Relaxed surfaces of TaPO5 (P4/n)

Miller indices refer to the conventional cell with roughly a = 6.4 Å, c = 4.0 Å. A slab's termination, or an adsorbate's site, needn't be the most stable one. Unless it was free, the lattice is the bulk crystal's, which may come from another functional.

A (001) slab (30 O, 6 P and 6 Ta atoms), relaxed in r2SCAN:
42
Lattice="6.4464 0 0 0 6.4464 0 0 0 28.6579" pbc="T T F"
O 1.612 1.612 7.242
Ta 1.612 1.612 8.943
O 3.594 1.601 9.256
O 6.075 1.622 9.256
O 1.622 3.594 9.256
O 1.601 6.075 9.256
P 4.835 1.612 10.119
P 1.612 4.835 10.119
O 4.844 0.328 10.994
O 4.825 2.895 10.994
O 0.328 4.825 10.994
O 2.895 4.844 10.994
O 1.612 1.612 11.414
Ta 4.835 4.835 11.414
Ta 1.612 1.612 13.171
O 4.835 4.835 13.168
O 3.587 1.6 13.445
O 6.083 1.623 13.445
O 1.623 3.587 13.445
O 1.6 6.083 13.445
P 4.835 1.612 14.329
P 1.612 4.835 14.329
O 4.846 0.363 15.213
O 4.824 2.86 15.213
O 0.363 4.824 15.213
O 2.86 4.846 15.213
O 1.612 1.612 15.49
Ta 4.835 4.835 15.487
Ta 1.612 1.612 17.244
O 4.835 4.835 17.244
O 3.551 1.602 17.664
O 6.119 1.621 17.664
O 1.621 3.551 17.664
O 1.602 6.119 17.664
P 4.835 1.612 18.539
P 1.612 4.835 18.539
O 4.845 0.371 19.402
O 4.824 2.852 19.402
O 0.371 4.824 19.402
O 2.852 4.845 19.402
Ta 4.835 4.835 19.715
O 4.835 4.835 21.415

A (100) slab (20 O, 4 P and 4 Ta atoms), relaxed in r2SCAN:
28
Lattice="3.998 0 0 0 6.4464 0 0 0 27.0744" pbc="T T F"
O 1.001 4.849 7.308
P 1.859 4.834 8.482
O 0.791 1.611 8.628
O 2.756 3.527 8.585
O 2.754 6.141 8.616
Ta 2.971 1.613 8.865
O 1.143 4.814 9.897
O 2.916 1.637 10.747
Ta 0.942 4.835 11.803
O 1.13 0.367 11.887
O 1.132 2.859 11.945
O 3.126 4.834 11.865
P 1.993 1.61 12.01
O 2.858 1.58 13.244
O 1.14 4.866 13.831
O 2.865 3.587 15.129
P 2.005 4.837 15.064
O 0.872 1.612 15.209
O 2.868 6.08 15.187
Ta 3.056 1.612 15.272
O 1.082 4.81 16.327
O 2.855 1.632 17.178
Ta 1.027 4.833 18.21
O 3.207 4.835 18.447
O 1.244 0.306 18.458
O 1.242 2.919 18.489
P 2.139 1.612 18.593
O 2.997 1.598 19.766

A (111) slab (40 O, 8 P and 8 Ta atoms), relaxed in r2SCAN:
56
Lattice="7.5855 0 0 2.1071 7.287 0 0 0 27.1391" pbc="T T F"
O 7.598 6.689 6.971
O 1.334 4.499 7.845
O 3.283 2.822 8.474
Ta 8.192 6.309 8.522
P 1.915 3.429 8.72
O 5.238 7.118 8.877
O 1.049 2.208 9.012
O 6.069 0.865 9.258
O 2.565 6.344 9.362
Ta 2.696 1.21 9.801
O 7.092 5.49 9.88
O 2.093 4.085 10.224
O 6.375 2.986 10.531
O 4.42 5.01 10.498
P 2.952 5.395 10.483
P 5.824 1.565 10.581
O 4.313 1.667 10.811
O 1.679 0.811 11.36
Ta 6.19 4.74 11.368
O 6.464 0.815 11.747
O 2.531 5.864 11.868
O 6.067 6.49 12.294
O 7.854 4.369 12.393
Ta 0.465 0.322 12.84
O 5.184 3.912 12.894
O 2.486 3.559 13.279
O 8.028 2.165 13.535
P 8.559 3.597 13.506
O 4.193 1.32 13.604
P 5.768 7.174 13.633
O 4.256 7.212 13.861
O 9.144 6.859 14.246
Ta 4.17 3.163 14.299
O 6.474 6.403 14.746
O 8.261 4.282 14.845
O 4.211 4.908 15.271
O 5.757 2.67 15.392
O 2.956 2.674 15.779
Ta 8.138 6.032 15.771
O 7.907 1.818 16.328
O 5.846 0.498 16.609
P 6.396 1.92 16.558
O 2.323 5.762 16.641
P 3.791 5.377 16.656
O 4.65 6.687 16.915
Ta 1.939 2.275 17.338
O 7.236 5.282 17.259
O 4.177 4.428 17.777
O 6.152 2.62 17.881
O 3.587 1.277 18.128
O 1.504 3.653 18.262
P 2.72 0.056 18.419
Ta 6.136 4.463 18.617
O 1.352 0.662 18.665
O 5.408 6.273 19.294
O 6.73 4.083 20.168

A (110) slab (60 O, 12 P and 12 Ta atoms), relaxed in r2SCAN with the first 32 atoms held:
84
Lattice="7.9959 0 0 3.998 9.1166 0 0 0 28.5749" pbc="T T F"
P 1.999 2.279 12.008
P 5.997 2.279 12.008
P 5.997 6.837 12.008
P 9.995 6.837 12.008
O 5.126 3.221 12.837
O 9.124 3.221 12.837
O 6.868 7.78 12.837
O 10.866 7.78 12.837
O 2.87 1.45 12.95
O 6.868 1.45 12.95
O 5.126 6.008 12.95
O 9.124 6.008 12.95
O 0.882 0 14.287
Ta 3.069 0 14.287
O 4.88 0 14.287
Ta 7.067 0 14.287
O 3.116 4.558 14.287
Ta 4.927 4.558 14.287
O 7.114 4.558 14.287
Ta 8.925 4.558 14.287
O 5.126 3.108 15.624
O 9.124 3.108 15.624
O 6.868 7.667 15.624
O 10.866 7.667 15.624
O 2.87 1.337 15.738
O 6.868 1.337 15.738
O 5.126 5.895 15.738
O 9.124 5.895 15.738
P 1.999 2.279 16.567
P 5.997 2.279 16.567
P 5.997 6.837 16.567
P 9.995 6.837 16.567
O 3.53 3.738 8.088
O 6.267 3.752 8.072
O 8.882 8.01 8.254
O 5.081 8.259 8.36
O 4.951 1.721 8.487
P 4.908 3.206 8.59
O 6.336 6.139 8.908
O 8.501 2.599 8.974
O 3.814 6.239 9.005
P 5.127 7.008 9.172
Ta 0.774 0.877 9.497
O 8.998 5.026 9.512
Ta 8.754 9.109 9.582
O 7.073 0.297 9.701
O 2.902 0.365 9.719
Ta 7.155 4.455 9.738
Ta 2.827 4.683 9.74
O 4.918 3.962 9.984
O 5.175 7.472 10.796
O 2.694 3.119 10.929
O 9.166 7.621 11.021
O 6.992 3.135 11.124
O 5.121 1.41 11.188
O 2.922 5.796 11.321
O 6.888 5.776 11.288
O 1.047 1.269 11.376
O 2.951 3.289 17.199
O 5.074 7.879 17.254
O 9.104 7.899 17.287
O 6.873 3.149 17.387
O 5.002 1.423 17.451
O 1.304 1.439 17.646
O 6.825 6.054 17.554
O 2.821 6.203 17.779
O 7.076 0.597 18.591
Ta 4.839 0.103 18.837
Ta 5.169 8.991 18.835
O 9.092 4.194 18.856
O 4.921 4.261 18.874
Ta 7.238 4.566 18.993
Ta 3.224 3.682 19.078
O 6.994 8.649 19.062
P 10.865 6.667 19.403
O 3.493 1.959 19.6
O 4.182 7.436 19.57
O 9.656 7.536 19.667
P 7.086 1.353 19.985
O 7.043 2.837 20.088
O 2.915 5.415 20.215
O 7.11 5.665 20.321
O 0.468 0.821 20.487
O 5.727 0.807 20.503
